Relaxed structures: Pnnm RuP2(101) on C2/m Ga2O3(100)

1 cell of RuP2(101) on 2 of Ga2O3(100), with [010] along [001]; the film is strained by +3.6% and −1.4% in the plane and −0.1% along its normal. The learned potential PET-MAD placed the film on the substrate, for up to three pairs of terminations. DFT then relaxed up to 6 Å on each side of the interface, with the rest of the substrate held and the rest of the film rigid, and the same atoms of each slab alone.

The interface (32 Ga, 48 O, 36 P and 18 Ru atoms), relaxed in r2SCAN+rVV10:
134
Lattice="0 5.807 0 -6.0793 0 0 0 0 57.6" pbc="T T F"
O -4.562 1.219 6.511
O -1.522 1.219 6.511
O -4.56 4.522 6.529
O -1.52 4.522 6.529
Ga -3.042 5.777 6.788
Ga -0.002 5.777 6.788
Ga -4.56 2.866 7.389
Ga -1.52 2.866 7.389
O -3.04 2.854 8.451
O 0 2.854 8.451
O -3.04 5.8 8.679
O 0 5.8 8.679
Ga -4.559 5.769 9.693
Ga -1.52 5.769 9.693
Ga -3.042 2.958 10.399
Ga -0.002 2.958 10.399
O -4.561 4.153 10.534
O -1.522 4.153 10.534
O -4.561 1.573 10.604
O -1.521 1.573 10.604
O -3.04 2.749 12.423
O 0 2.749 12.423
O -3.04 0.141 12.511
O 0 0.141 12.511
Ga -4.559 1.353 12.591
Ga -1.52 1.353 12.591
Ga -3.04 4.341 13.399
Ga 0 4.341 13.399
O -4.559 4.299 14.437
O -1.52 4.299 14.437
O -4.559 1.485 14.521
O -1.52 1.485 14.521
Ga -3.04 1.442 15.56
Ga 0 1.442 15.56
Ga -4.559 4.431 16.367
Ga -1.52 4.431 16.367
O -3.04 5.643 16.448
O 0 5.643 16.448
O -3.04 3.035 16.535
O 0 3.035 16.535
O -4.559 4.206 18.364
O -1.52 4.206 18.364
O -4.559 1.599 18.452
O -1.52 1.599 18.452
Ga -3.04 2.811 18.532
Ga 0 2.811 18.532
Ga -4.559 5.799 19.34
Ga -1.52 5.799 19.34
O -3.04 5.756 20.379
O 0 5.756 20.379
O -3.04 2.943 20.462
O 0 2.943 20.462
Ga -4.559 2.9 21.501
Ga -1.52 2.9 21.501
Ga -3.04 0.081 22.309
Ga 0 0.081 22.309
O -4.559 1.293 22.389
O -1.52 1.293 22.389
O -4.559 4.492 22.477
O -1.52 4.492 22.477
O -3.04 5.664 24.3
O -0.002 5.668 24.302
O -6.078 3.076 24.375
O -3.04 3.074 24.381
Ga -4.56 4.275 24.476
Ga -1.52 4.274 24.476
Ga -3.041 1.459 25.235
Ga 0 1.468 25.236
O -4.56 1.431 26.261
O -1.521 1.434 26.259
O -4.561 4.383 26.418
O -1.52 4.384 26.417
Ga -3.041 4.352 27.463
Ga -0.001 4.385 27.465
Ga -4.561 1.454 28.172
Ga -1.522 1.466 28.169
O -3.035 0.193 28.331
O -6.078 2.721 28.293
O -0.008 0.198 28.416
O -3.047 2.722 28.39
P -5.566 3.658 30.666
P -2.529 5.078 30.669
Ru -3.345 2.973 30.92
Ru -0.303 5.766 30.917
P -4.122 0.759 31.217
P -1.081 2.174 31.213
P -4.133 3.634 32.976
P -1.094 5.106 32.975
Ru -4.897 0.023 33.373
Ru -1.857 2.909 33.374
P -2.632 0.75 33.783
P -5.672 2.183 33.782
P -2.672 3.641 35.467
P -5.711 5.097 35.468
Ru -3.433 0.014 35.874
Ru -0.394 2.917 35.873
P -1.156 0.736 36.278
P -4.196 2.195 36.278
P -1.197 3.641 37.979
P -4.236 5.097 37.979
Ru -1.959 0.014 38.385
Ru -4.998 2.917 38.385
P -5.761 0.736 38.79
P -2.721 2.195 38.79
P -5.801 3.641 40.491
P -2.761 5.097 40.491
Ru -0.484 0.014 40.897
Ru -3.523 2.917 40.897
P -4.286 0.736 41.301
P -1.246 2.195 41.301
P -4.327 3.641 43.002
P -1.286 5.097 43.003
Ru -5.088 0.014 43.408
Ru -2.049 2.917 43.408
P -2.811 0.736 43.813
P -5.851 2.195 43.813
P -2.852 3.641 45.514
P -5.891 5.097 45.514
Ru -3.614 0.014 45.92
Ru -0.574 2.917 45.92
P -1.337 0.736 46.325
P -4.376 2.195 46.325
P -1.369 3.645 48.019
P -4.413 5.094 48.018
Ru -2.153 0.006 48.389
Ru -5.19 2.927 48.39
P -5.961 0.729 48.813
P -2.918 2.204 48.812
P -5.957 3.643 50.672
P -2.918 5.096 50.671
Ru -0.654 0.072 50.806
Ru -3.692 2.86 50.807
P -4.518 0.762 51.179
P -1.48 2.171 51.182

The strained slab of Pnnm RuP2(101) alone (36 P and 18 Ru atoms), relaxed in r2SCAN+rVV10:
54
Lattice="0 5.807 0 -6.0793 0 0 0 0 33.6" pbc="T T F"
P -5.618 3.668 6.512
P -2.578 5.072 6.511
Ru -3.412 2.981 6.843
Ru -0.371 5.76 6.843
P -4.172 0.753 7.083
P -1.133 2.181 7.083
P -4.146 3.64 8.883
P -1.106 5.101 8.883
Ru -4.904 0.025 9.28
Ru -1.865 2.909 9.28
P -2.646 0.747 9.682
P -5.686 2.187 9.682
P -2.688 3.642 11.372
P -5.727 5.099 11.373
Ru -3.45 0.016 11.779
Ru -0.41 2.918 11.778
P -1.173 0.738 12.183
P -4.212 2.196 12.183
P -1.213 3.642 13.884
P -4.253 5.099 13.884
Ru -1.975 0.016 14.29
Ru -5.015 2.918 14.29
P -5.777 0.738 14.695
P -2.737 2.196 14.695
P -5.818 3.642 16.396
P -2.778 5.099 16.396
Ru -0.5 0.016 16.802
Ru -3.54 2.918 16.802
P -4.303 0.738 17.206
P -1.263 2.196 17.206
P -4.343 3.642 18.907
P -1.303 5.099 18.908
Ru -5.105 0.016 19.314
Ru -2.065 2.918 19.314
P -2.828 0.738 19.718
P -5.867 2.196 19.718
P -2.868 3.642 21.419
P -5.908 5.099 21.419
Ru -3.63 0.016 21.825
Ru -0.59 2.918 21.825
P -1.353 0.738 22.23
P -4.393 2.196 22.23
P -1.386 3.647 23.924
P -4.429 5.095 23.924
Ru -2.169 0.007 24.295
Ru -5.207 2.928 24.295
P -5.977 0.731 24.718
P -2.935 2.205 24.718
P -5.973 3.645 26.578
P -2.934 5.098 26.576
Ru -0.67 0.074 26.712
Ru -3.708 2.861 26.712
P -4.534 0.764 27.084
P -1.496 2.172 27.087
